Relaxed structures from a DFT study of a Si dangling bond (backed by three C) near the interface of SiO2 on the polar faces of 4H-SiC (model 3)

They can include metastable forms and reference structures, such as a clean host or a free molecule. Learned potentials proposed many of the starting structures, and made any amorphous part.

A reaction's end (C91H8O62Si119, charge +1, net moment 1 μB), relaxed in r2SCAN:
280
Lattice="11.0972 0 0 -0.4268 11.089 0 -0.2774 0.1456 26.3739" pbc="T T T"
C 4.122 4.502 0.591
C 3.272 7.492 0.575
C 0.034 0.053 0.734
C 8.029 0.791 0.658
C 5.027 1.53 0.683
C 1.961 2.176 0.727
C 10.129 3.012 0.714
C 7.133 3.767 0.663
C 1.155 5.22 0.729
C 6.31 6.712 0.745
C 5.507 9.649 0.663
C 9.296 5.969 0.777
C 0.331 8.175 0.774
C 8.506 8.984 0.802
C 2.415 10.421 0.819
Si 3.718 2.761 1.221
Si 9.762 1.266 1.263
Si 6.737 2.032 1.295
Si 0.717 3.504 1.326
Si 8.843 4.246 1.307
Si 5.848 4.986 1.29
Si 2.865 5.745 1.253
Si 8.024 7.207 1.328
Si 5.01 7.946 1.287
Si 4.192 10.89 1.271
Si -0.11 6.458 1.354
Si 2.023 8.657 1.362
Si 10.221 9.445 1.394
Si 7.17 10.188 1.355
Si 1.608 0.544 1.614
C 9.728 1.276 3.188
C 6.726 2.022 3.186
C 3.72 2.762 3.15
C 0.747 3.498 3.215
C 8.854 4.237 3.203
C 5.858 4.982 3.182
C 2.884 5.733 3.166
C -0.097 6.46 3.237
C 8.015 7.217 3.216
C 5.008 7.943 3.185
C 2.038 8.67 3.247
C 7.164 10.163 3.228
C 4.168 10.89 3.187
C 10.175 9.426 3.27
C 1.612 0.544 3.4
Si 6.299 0.3 3.838
Si 8.435 2.511 3.827
Si 5.436 3.258 3.808
Si 2.458 4.004 3.819
Si 7.574 5.477 3.827
Si 4.583 6.218 3.821
Si 6.721 8.433 3.838
Si 3.344 1.05 3.875
Si 0.306 1.795 3.899
Si 10.561 4.739 3.851
Si 1.609 6.945 3.861
Si 9.722 7.697 3.87
Si 3.743 9.171 3.851
Si 0.763 9.886 3.939
Si 8.875 10.653 3.864
C 6.301 0.293 5.732
C 8.437 2.511 5.726
C 5.442 3.256 5.709
C 2.462 4 5.723
C 10.573 4.739 5.744
C 7.578 5.475 5.724
C 4.587 6.216 5.719
C 6.722 8.427 5.733
C 3.74 9.173 5.747
C 3.329 1.045 5.762
C 0.321 1.788 5.778
C 1.612 6.951 5.754
C 9.72 7.694 5.76
C 0.761 9.901 5.81
C 8.869 10.646 5.756
Si 6.724 2.021 6.345
Si 5.867 4.983 6.344
Si 1.612 0.552 6.402
Si 9.713 1.283 6.38
Si 3.742 2.773 6.364
Si 0.759 3.514 6.381
Si 8.864 4.242 6.352
Si 2.89 5.72 6.37
Si -0.094 6.464 6.384
Si 8.008 7.199 6.364
Si 5.015 7.935 6.366
Si 2.043 8.669 6.406
Si 10.144 9.414 6.409
Si 7.157 10.147 6.366
Si 4.172 10.893 6.378
C 6.72 2.018 8.226
C 3.734 2.772 8.246
C 8.872 4.248 8.233
C 5.863 4.985 8.23
C 8.014 7.202 8.247
C 1.605 0.554 8.294
C 9.716 1.279 8.255
C 0.762 3.513 8.27
C 2.883 5.724 8.261
C -0.09 6.474 8.274
C 5.01 7.932 8.255
C 2.036 8.674 8.294
C 10.145 9.419 8.299
C 7.157 10.139 8.254
C 4.163 10.891 8.259
Si 7.157 3.751 8.835
Si 10.99 0.056 8.933
Si 8.009 0.78 8.863
Si 5.004 1.534 8.872
Si 2.042 2.281 8.921
Si 10.148 3.002 8.876
Si 4.154 4.487 8.888
Si 1.182 5.238 8.914
Si 9.301 5.978 8.883
Si 6.309 6.711 8.869
Si 3.308 7.437 8.924
Si 0.331 8.194 8.947
Si 8.444 8.914 8.922
Si 5.445 9.655 8.885
Si 2.459 10.4 8.918
C 8.001 0.769 10.734
C 7.16 3.755 10.697
C 6.316 6.715 10.746
C 10.982 0.065 10.841
C 4.992 1.535 10.754
C 2.043 2.289 10.827
C 10.147 2.993 10.754
C 4.144 4.49 10.781
C 1.175 5.242 10.812
C 9.316 5.984 10.767
C 3.297 7.433 10.832
C 8.454 8.905 10.835
C 5.441 9.65 10.769
C 2.453 10.407 10.811
C 0.335 8.21 10.866
Si 6.718 2.024 11.289
Si 8.876 4.249 11.317
Si 5.871 4.987 11.313
Si 1.604 0.561 11.447
Si 9.663 1.294 11.434
Si 0.736 3.518 11.419
Si 8.02 7.16 11.444
Si 5.02 7.92 11.398
Si 7.151 10.139 11.395
Si 4.168 10.893 11.397
Si 3.758 2.782 11.475
Si 2.869 5.704 11.483
Si -0.089 6.481 11.472
Si 2.047 8.699 11.5
Si 10.146 9.439 11.524
C 6.715 2.001 13.097
C 8.905 4.257 13.136
C 5.856 4.99 13.128
C 1.605 0.593 13.326
C 0.708 3.522 13.296
C 5.027 7.885 13.269
C 7.139 10.113 13.266
C 4.189 10.887 13.278
C 9.612 1.302 13.356
C 2.864 5.68 13.44
C -0.063 6.491 13.389
C 8.027 7.113 13.369
C 2.08 8.726 13.432
C 3.791 2.786 13.451
C 10.154 9.465 13.484
Si 6.321 0.337 13.781
Si 3.359 1.029 13.926
Si 0.237 1.8 13.852
Si 8.28 2.66 13.87
Si 5.646 3.305 13.9
Si 10.511 4.764 13.897
Si 7.534 5.27 13.893
Si 4.631 6.144 13.874
Si 6.737 8.357 13.856
Si 1.65 7.002 14.045
Si 9.714 7.688 14.028
Si 3.853 9.166 13.973
Si 8.775 10.665 14.009
Si 2.386 3.919 14.053
Si 0.806 9.998 14.079
C 7.162 3.734 15.117
O 6.443 0.56 15.394
O 3.423 0.85 15.547
O 0.088 1.87 15.462
O 10.202 4.829 15.523
O 4.856 5.942 15.482
H 9.701 7.656 15.509
O 6.699 8.256 15.479
O 4.223 9.15 15.602
O 8.453 10.682 15.64
O 2.046 3.64 15.682
O 1.775 7.202 15.678
O 1.015 10.248 15.721
H 7.167 3.728 16.202
Si 1.01 2.65 16.534
Si 5.543 8.75 16.507
Si 7.105 11.108 16.464
Si 2.402 0.171 16.605
Si 10.506 4.885 17.112
Si 4.709 6.046 17.082
Si 1.864 6.756 17.235
O 1.704 1.449 17.346
O 6.294 9.956 17.289
O 7.907 1.211 17.466
O -0.004 3.43 17.521
O 0.586 5.874 17.501
O 3.173 5.863 17.49
O 5.201 7.536 17.516
O 5.517 4.863 17.803
O 2.733 10.533 17.816
O 9.315 5.496 18.028
O 1.833 7.855 18.419
Si 7.606 1.671 18.965
O 7.045 3.184 19.018
Si 5.73 4.103 19.213
Si 9.628 6.272 19.449
O 10.511 7.649 19.424
Si 2.589 10.531 19.431
O 4.472 3.172 19.629
O 6.537 0.68 19.693
Si 0.912 8.222 19.716
O 9.004 1.609 19.781
O 1.162 9.832 19.836
O 3.84 9.614 19.922
O 8.181 6.678 20.022
O 3.075 0.937 20.069
O 5.982 5.219 20.353
O 10.427 5.172 20.353
O 5.885 7.874 20.512
Si 3.857 2.179 20.764
Si 6.774 6.556 20.793
Si 4.783 8.934 21.045
O 1.361 7.623 21.166
Si 6.287 0.599 21.305
Si 9.06 1.693 21.387
O 5.039 1.549 21.68
O 2.928 3.046 21.759
O 9.414 3.19 21.835
Si 10.36 4.494 21.817
O 5.584 10.16 21.764
O 10.14 0.665 22
O 7.617 1.225 21.99
O 2.799 5.697 22.092
O 3.82 8.127 22.054
Si 2.472 7.274 22.289
O 0.696 4.138 22.446
O 7.107 6.396 22.377
Si 2.298 4.251 22.619
O 9.652 5.569 22.774
O 8.736 9.638 23.246
Si 8.263 6.003 23.424
Si 9.502 11.056 23.43
O 2.015 7.594 23.855
O -0.125 11.006 24.107
O 2.705 4.191 24.207
O 8.672 7.28 24.311
Si 8.058 8.741 24.41
O 9.043 0.829 24.466
O 7.778 4.918 24.495
O 6.451 8.619 24.519
O 5.282 4.132 24.599
O 7.152 2.434 24.654
O 3.955 9.121 24.681
O 5.962 11.109 24.656
O 4.088 6.411 24.753
Si 3.171 7.734 25.033
Si 3.92 4.827 25.091
Si 7.598 0.994 25.174
Si 6.764 3.882 25.18
Si 5.385 9.68 25.176
Si 0.809 0.389 25.55
O 1.375 1.962 25.701
O 8.543 9.441 25.782
O 1.757 10.575 25.784
H 4.758 1.657 25.958
H 9.884 3.182 25.989
H 0.824 5.358 26.003
H 6.051 6.857 26.024
H 0.05 8.33 26.05
H 9.052 6.131 26.062

A reaction's end (C91H8O62Si119, charge +1, net moment 1 μB), relaxed in r2SCAN:
280
Lattice="11.0972 0 0 -0.4268 11.089 0 -0.2774 0.1456 26.3739" pbc="T T T"
C 4.127 4.5 0.596
C 3.274 7.488 0.582
C 0.039 0.056 0.737
C 8.032 0.79 0.661
C 5.031 1.529 0.688
C 1.96 2.187 0.74
C 10.13 3.015 0.718
C 7.138 3.768 0.667
C 1.156 5.224 0.734
C 6.314 6.712 0.75
C 5.509 9.648 0.666
C 9.299 5.97 0.784
C 0.334 8.176 0.781
C 8.51 8.986 0.811
C 2.416 10.413 0.83
Si 3.717 2.755 1.22
Si 9.772 1.266 1.26
Si 6.739 2.03 1.296
Si 0.727 3.501 1.321
Si 8.851 4.245 1.309
Si 5.852 4.984 1.292
Si 2.867 5.742 1.252
Si 8.03 7.207 1.331
Si 5.013 7.944 1.288
Si 4.19 10.887 1.268
Si -0.103 6.459 1.355
Si 2.029 8.661 1.362
Si 10.23 9.449 1.393
Si 7.174 10.187 1.357
Si 1.625 0.547 1.607
C 9.731 1.278 3.191
C 6.729 2.024 3.189
C 3.724 2.764 3.154
C 0.748 3.501 3.219
C 8.857 4.239 3.207
C 5.861 4.983 3.186
C 2.886 5.733 3.169
C -0.096 6.462 3.243
C 8.018 7.219 3.221
C 5.011 7.944 3.19
C 7.167 10.165 3.232
C 4.17 10.89 3.189
C 2.04 8.669 3.253
C 10.178 9.428 3.274
C 1.615 0.546 3.4
Si 6.303 0.3 3.835
Si 8.441 2.512 3.824
Si 5.439 3.258 3.805
Si 2.46 4.003 3.813
Si 10.567 4.739 3.847
Si 7.579 5.478 3.825
Si 4.585 6.218 3.817
Si 6.726 8.434 3.837
Si 3.744 9.171 3.848
Si 3.346 1.05 3.871
Si 0.312 1.796 3.892
Si 1.612 6.946 3.858
Si 9.728 7.699 3.867
Si 0.768 9.889 3.933
Si 8.881 10.655 3.861
C 6.304 0.295 5.734
C 8.44 2.515 5.73
C 5.445 3.258 5.711
C 2.464 4.003 5.724
C 10.575 4.742 5.749
C 7.581 5.478 5.728
C 4.589 6.219 5.721
C 6.726 8.429 5.738
C 3.332 1.047 5.763
C 0.322 1.79 5.778
C 1.613 6.953 5.758
C 9.723 7.697 5.766
C 3.741 9.175 5.75
C 0.763 9.903 5.812
C 8.873 10.648 5.76
Si 6.727 2.023 6.337
Si 8.867 4.246 6.347
Si 5.868 4.986 6.335
Si 1.613 0.556 6.391
Si 9.716 1.286 6.373
Si 3.744 2.776 6.354
Si 0.76 3.516 6.372
Si 2.89 5.723 6.361
Si -0.093 6.467 6.377
Si 8.012 7.202 6.36
Si 5.017 7.938 6.359
Si 2.042 8.672 6.4
Si 10.147 9.417 6.404
Si 7.16 10.15 6.361
Si 4.175 10.896 6.37
C 6.725 2.019 8.225
C 3.736 2.776 8.242
C 8.875 4.252 8.24
C 5.865 4.989 8.227
C 1.606 0.558 8.291
C 9.719 1.28 8.256
C 0.764 3.516 8.271
C 2.886 5.728 8.262
C -0.086 6.476 8.281
C 8.02 7.204 8.256
C 5.015 7.937 8.255
C 2.035 8.678 8.301
C 10.149 9.419 8.309
C 7.161 10.142 8.257
C 4.166 10.894 8.258
Si 7.154 3.754 8.821
Si 10.992 0.061 8.925
Si 8.011 0.784 8.858
Si 5.007 1.54 8.858
Si 2.044 2.285 8.906
Si 10.149 3.002 8.865
Si 4.157 4.492 8.873
Si 1.186 5.239 8.898
Si 9.305 5.981 8.878
Si 6.311 6.715 8.86
Si 3.313 7.443 8.909
Si 0.331 8.194 8.942
Si 8.445 8.919 8.919
Si 5.448 9.661 8.877
Si 2.461 10.41 8.904
C 8.004 0.773 10.739
C 4.994 1.543 10.745
C 7.153 3.757 10.687
C 6.322 6.719 10.745
C -0.113 0.066 10.846
C 2.045 2.293 10.822
C 10.147 2.993 10.752
C 4.148 4.496 10.772
C 1.186 5.237 10.819
C 9.328 5.984 10.793
C 3.304 7.444 10.825
C 8.456 8.909 10.843
C 5.444 9.657 10.768
C 2.455 10.421 10.801
C 0.338 8.2 10.902
Si 6.718 2.024 11.277
Si 8.864 4.235 11.286
Si 5.875 4.991 11.299
Si 1.605 0.568 11.437
Si 9.666 1.294 11.431
Si 0.738 3.508 11.4
Si -0.065 6.458 11.436
Si 8.022 7.168 11.44
Si 5.029 7.928 11.387
Si 7.152 10.144 11.393
Si 4.174 10.905 11.38
Si 3.762 2.786 11.453
Si 2.888 5.714 11.455
Si 2.063 8.718 11.471
Si 10.143 9.442 11.523
C 6.702 2.006 13.09
C 8.852 4.244 13.103
C 5.852 4.997 13.117
C 1.604 0.611 13.326
C 0.701 3.527 13.288
C 5.026 7.898 13.267
C 7.138 10.12 13.275
C 4.195 10.915 13.263
C 9.61 1.315 13.373
C 3.785 2.802 13.433
C 2.875 5.701 13.415
C 8.015 7.116 13.377
C 2.103 8.792 13.396
C -0.067 6.504 13.517
C 10.155 9.487 13.497
Si 6.322 0.348 13.781
Si 3.362 1.046 13.917
Si 0.24 1.801 13.867
Si 8.253 2.647 13.87
Si 5.635 3.312 13.886
Si 10.424 4.629 13.877
Si 7.515 5.27 13.893
Si 4.647 6.151 13.867
Si 6.729 8.366 13.864
Si 2.394 3.937 14.028
Si 1.828 7.107 14.034
Si 9.663 7.742 14.047
Si 3.881 9.21 13.956
Si 8.767 10.681 14.02
Si 0.808 10.028 14.079
H 0.264 6.146 14.524
C 7.145 3.734 15.112
O 6.449 0.57 15.396
O 3.433 0.861 15.538
O 0.116 1.921 15.482
O 10.087 4.689 15.496
O 4.831 5.921 15.477
O 6.681 8.233 15.488
O 2.005 7.341 15.646
O 4.238 9.207 15.582
O 2.089 3.672 15.656
O 1.02 10.269 15.719
O 8.449 10.68 15.652
H 7.145 3.724 16.198
Si 1.075 2.691 16.533
Si 5.522 8.75 16.505
Si 7.098 11.107 16.474
Si 2.419 0.184 16.604
Si 10.498 4.905 17.059
Si 4.654 6.027 17.077
O 0.47 6.075 17.093
Si 1.874 6.795 17.18
O 1.746 1.479 17.343
O 6.286 9.947 17.289
O 7.905 1.203 17.479
O 0.144 3.551 17.537
O 3.107 5.805 17.465
O 5.109 7.538 17.492
O 5.475 4.87 17.816
O 2.727 10.52 17.811
O 9.351 5.463 18.043
O 1.823 7.79 18.439
Si 7.591 1.673 18.975
O 7.017 3.183 18.997
Si 5.701 4.094 19.22
O 10.513 7.606 19.425
Si 2.584 10.511 19.431
Si 9.624 6.234 19.474
O 4.449 3.154 19.628
O 6.524 0.679 19.695
Si 0.906 8.193 19.733
O 8.987 1.633 19.793
O 1.155 9.804 19.815
O 3.833 9.59 19.914
O 8.169 6.631 20.02
O 3.06 0.916 20.067
O 10.439 5.137 20.361
O 5.959 5.202 20.363
O 5.885 7.857 20.505
Si 3.836 2.162 20.77
Si 6.762 6.533 20.806
Si 4.779 8.915 21.044
O 1.353 7.612 21.182
Si 6.273 0.59 21.311
Si 9.045 1.692 21.404
O 5.019 1.531 21.68
O 2.906 3.032 21.756
Si 10.358 4.481 21.841
O 5.577 10.145 21.753
O 9.397 3.188 21.862
O 10.125 0.656 21.998
O 7.598 1.224 21.992
O 3.817 8.104 22.046
O 2.782 5.681 22.095
Si 2.467 7.259 22.308
O 7.101 6.38 22.383
O 0.688 4.12 22.475
Si 2.292 4.235 22.637
O 9.65 5.588 22.757
O 8.742 9.634 23.251
Si 8.264 5.998 23.433
Si 9.504 11.055 23.44
O 2.011 7.593 23.863
O -0.122 11.019 24.105
O 2.72 4.176 24.213
O 8.666 7.277 24.314
Si 8.058 8.742 24.418
O 9.033 0.834 24.458
O 7.803 4.894 24.49
O 6.451 8.616 24.515
O 5.297 4.155 24.597
O 7.134 2.426 24.657
O 3.959 9.115 24.677
O 5.963 11.102 24.654
O 4.077 6.41 24.75
Si 3.168 7.735 25.047
Si 3.927 4.827 25.102
Si 7.594 0.991 25.18
Si 6.77 3.879 25.187
Si 5.386 9.675 25.181
Si 0.826 0.393 25.552
O 1.366 1.968 25.695
O 8.541 9.443 25.786
O 1.749 10.548 25.78
H 4.761 1.657 25.962
H 9.885 3.185 25.993
H 0.824 5.364 26.008
H 6.055 6.858 26.028
H 9.057 6.13 26.069
H 0.057 8.332 26.057

A reaction's end (C91H8O62Si119, charge +1, net moment 1 μB), relaxed in HSE06:
280
Lattice="11.0972 0 0 -0.4268 11.089 0 -0.2774 0.1456 26.3739" pbc="T T T"
C 4.118 4.503 0.605
C 3.269 7.502 0.585
C 8.026 0.788 0.675
C 5.033 1.534 0.698
C 1.978 2.144 0.717
C 10.129 3.004 0.733
C 7.134 3.767 0.678
C 1.159 5.205 0.745
C 5.505 9.649 0.682
C 0.02 0.047 0.752
C 9.293 5.966 0.79
C 6.306 6.712 0.761
C 0.327 8.172 0.785
C 8.501 8.976 0.809
C 2.417 10.454 0.799
Si 3.732 2.766 1.246
Si 9.745 1.265 1.294
Si 6.741 2.035 1.316
Si 8.84 4.246 1.329
Si 5.848 4.986 1.308
Si 2.865 5.744 1.276
Si 5.01 7.945 1.308
Si 4.209 10.895 1.293
Si 0.701 3.501 1.366
Si -0.115 6.447 1.375
Si 8.021 7.202 1.351
Si 2.009 8.645 1.384
Si 10.206 9.43 1.419
Si 7.171 10.182 1.373
Si 1.569 0.531 1.653
C 9.725 1.273 3.203
C 6.724 2.022 3.199
C 3.716 2.762 3.16
C 0.747 3.491 3.232
C 8.853 4.236 3.216
C 5.855 4.981 3.193
C 2.881 5.734 3.177
C -0.099 6.458 3.249
C 8.012 7.215 3.23
C 5.004 7.943 3.197
C 7.162 10.162 3.24
C 4.163 10.891 3.195
C 2.035 8.678 3.252
C 10.171 9.424 3.284
C 1.606 0.542 3.421
Si 8.432 2.51 3.845
Si 5.436 3.257 3.824
Si 2.46 4.005 3.836
Si 7.571 5.475 3.842
Si 4.583 6.217 3.836
Si 6.3 0.299 3.852
Si 3.344 1.05 3.89
Si 0.297 1.793 3.924
Si 10.557 4.738 3.869
Si 1.607 6.944 3.875
Si 9.718 7.692 3.886
Si 6.719 8.431 3.854
Si 3.744 9.171 3.865
Si 8.87 10.65 3.882
Si 0.756 9.881 3.96
C 6.298 0.293 5.737
C 8.435 2.511 5.733
C 5.439 3.255 5.715
C 2.46 4.001 5.729
C 7.576 5.474 5.73
C 4.585 6.217 5.725
C 6.719 8.427 5.739
C 3.326 1.046 5.767
C 0.317 1.788 5.789
C 10.572 4.739 5.751
C 1.61 6.954 5.757
C 9.718 7.694 5.767
C 3.736 9.174 5.751
C 0.758 9.9 5.82
C 8.867 10.646 5.764
Si 1.61 0.553 6.412
Si 9.709 1.283 6.39
Si 6.721 2.021 6.352
Si 3.74 2.774 6.372
Si 0.757 3.515 6.391
Si 8.861 4.243 6.36
Si 5.864 4.983 6.351
Si 2.887 5.722 6.378
Si -0.096 6.466 6.392
Si 8.005 7.199 6.371
Si 5.012 7.936 6.374
Si 2.041 8.67 6.416
Si 10.139 9.414 6.42
Si 7.153 10.147 6.374
Si 4.17 10.894 6.386
C 6.719 2.018 8.226
C 3.732 2.772 8.245
C 8.872 4.248 8.233
C 5.861 4.985 8.229
C 8.013 7.202 8.246
C 1.605 0.554 8.295
C 9.715 1.279 8.256
C 0.762 3.514 8.27
C 2.882 5.725 8.26
C -0.09 6.475 8.273
C 5.008 7.933 8.254
C 2.035 8.675 8.295
C 10.144 9.419 8.3
C 7.156 10.139 8.253
C 4.161 10.891 8.259
Si 7.155 3.753 8.832
Si 10.988 0.057 8.933
Si 8.007 0.781 8.862
Si 5.002 1.536 8.871
Si 2.041 2.283 8.921
Si 10.146 3.003 8.875
Si 4.152 4.489 8.887
Si 1.18 5.24 8.914
Si 9.299 5.979 8.88
Si 6.307 6.712 8.866
Si 3.306 7.438 8.924
Si 0.329 8.196 8.948
Si 8.442 8.914 8.922
Si 5.444 9.657 8.884
Si 2.458 10.402 8.919
C 8.002 0.769 10.727
C 4.992 1.535 10.748
C 10.148 2.992 10.746
C 7.161 3.755 10.689
C 6.317 6.716 10.737
C 10.982 0.066 10.836
C 2.044 2.29 10.822
C 4.143 4.49 10.773
C 1.175 5.244 10.806
C 9.318 5.985 10.758
C 3.297 7.434 10.826
C 8.455 8.905 10.828
C 5.441 9.65 10.762
C 2.454 10.407 10.806
C 0.336 8.211 10.86
Si 6.72 2.022 11.274
Si 8.88 4.248 11.303
Si 5.873 4.986 11.297
Si 1.605 0.562 11.436
Si 9.665 1.294 11.424
Si 0.737 3.518 11.408
Si 8.022 7.158 11.432
Si 5.022 7.919 11.386
Si 7.153 10.138 11.382
Si 4.171 10.893 11.388
Si 3.76 2.781 11.467
Si 2.871 5.704 11.473
Si -0.087 6.48 11.461
Si 2.049 8.699 11.491
Si 10.148 9.439 11.513
C 6.715 2.001 13.079
C 8.908 4.26 13.12
C 5.855 4.992 13.108
C 1.606 0.597 13.314
C 9.609 1.307 13.345
C 0.708 3.526 13.283
C 5.028 7.885 13.254
C 7.141 10.113 13.251
C 4.192 10.888 13.267
C 3.796 2.788 13.439
C 2.864 5.682 13.426
C -0.062 6.495 13.374
C 8.028 7.109 13.352
C 2.083 8.729 13.421
C 10.156 9.467 13.467
Si 6.326 0.338 13.763
Si 0.238 1.804 13.833
Si 8.281 2.661 13.845
Si 6.741 8.354 13.831
Si 3.361 1.03 13.911
Si 5.65 3.307 13.874
Si 10.513 4.768 13.881
Si 7.535 5.268 13.866
Si 4.633 6.143 13.854
Si 2.388 3.919 14.031
Si 1.65 7.004 14.029
Si 9.714 7.689 14.005
Si 3.859 9.166 13.956
Si 8.778 10.666 13.988
Si 0.808 10.002 14.061
C 7.162 3.735 15.086
O 6.458 0.561 15.376
O 0.089 1.879 15.443
O 3.422 0.848 15.532
O 10.207 4.843 15.51
O 4.855 5.936 15.462
H 9.695 7.661 15.486
O 6.711 8.251 15.454
O 4.236 9.144 15.583
O 8.461 10.678 15.619
O 2.049 3.642 15.659
O 1.77 7.205 15.664
O 1.015 10.255 15.704
H 7.165 3.729 16.17
Si 7.115 11.099 16.439
Si 1.013 2.658 16.507
Si 5.557 8.742 16.477
Si 2.396 0.179 16.585
Si 10.516 4.895 17.094
Si 4.71 6.046 17.058
Si 1.864 6.767 17.219
O 1.702 1.459 17.322
O 6.305 9.947 17.26
O 7.918 1.192 17.454
O 0.008 3.443 17.499
O 0.587 5.888 17.493
O 3.177 5.884 17.476
O 5.219 7.529 17.488
O 5.504 4.858 17.787
O 2.715 10.547 17.81
O 9.331 5.498 18.026
O 1.831 7.859 18.412
Si 7.61 1.661 18.943
O 7.04 3.169 18.989
Si 5.734 4.099 19.189
Si 9.63 6.282 19.438
O 10.519 7.654 19.429
Si 2.585 10.54 19.421
O 4.478 3.177 19.629
O 6.545 0.678 19.68
Si 0.919 8.225 19.71
O 9.004 1.601 19.77
O 1.167 9.833 19.839
O 3.837 9.625 19.916
O 8.183 6.703 19.998
O 3.072 0.943 20.068
O 6.007 5.213 20.325
O 10.406 5.189 20.369
O 5.874 7.864 20.512
Si 3.861 2.182 20.756
Si 6.781 6.555 20.769
Si 4.782 8.94 21.03
O 1.371 7.628 21.163
Si 6.292 0.599 21.286
Si 9.063 1.682 21.371
O 5.043 1.544 21.664
O 5.594 10.16 21.743
O 2.946 3.054 21.762
O 9.444 3.168 21.821
Si 10.364 4.487 21.816
O 10.13 0.649 22.006
O 7.619 1.226 21.976
O 2.808 5.709 22.104
O 3.82 8.147 22.052
O 7.125 6.38 22.35
Si 2.479 7.286 22.285
O 0.71 4.144 22.431
Si 2.308 4.259 22.612
O 9.649 5.523 22.811
O 8.745 9.628 23.27
Si 8.255 5.988 23.418
Si 9.489 11.053 23.436
O 2.031 7.602 23.858
O -0.134 11.021 24.126
O 2.702 4.194 24.207
O 8.664 7.269 24.3
Si 8.062 8.73 24.426
O 9.036 0.816 24.484
O 7.742 4.929 24.501
O 6.456 8.627 24.542
O 5.268 4.107 24.625
O 7.162 2.436 24.674
O 3.96 9.121 24.704
O 5.958 11.112 24.683
O 4.089 6.403 24.776
Si 3.18 7.729 25.038
Si 3.913 4.819 25.103
Si 7.595 0.994 25.193
Si 6.756 3.88 25.195
Si 5.389 9.681 25.198
Si 0.766 0.39 25.574
O 1.402 1.95 25.745
O 8.551 9.409 25.804
O 1.769 10.643 25.82
H 4.766 1.662 25.974
H 9.881 3.179 26.01
H 0.824 5.339 26.022
H 6.048 6.859 26.041
H 9.042 6.131 26.075
H 0.04 8.32 26.062
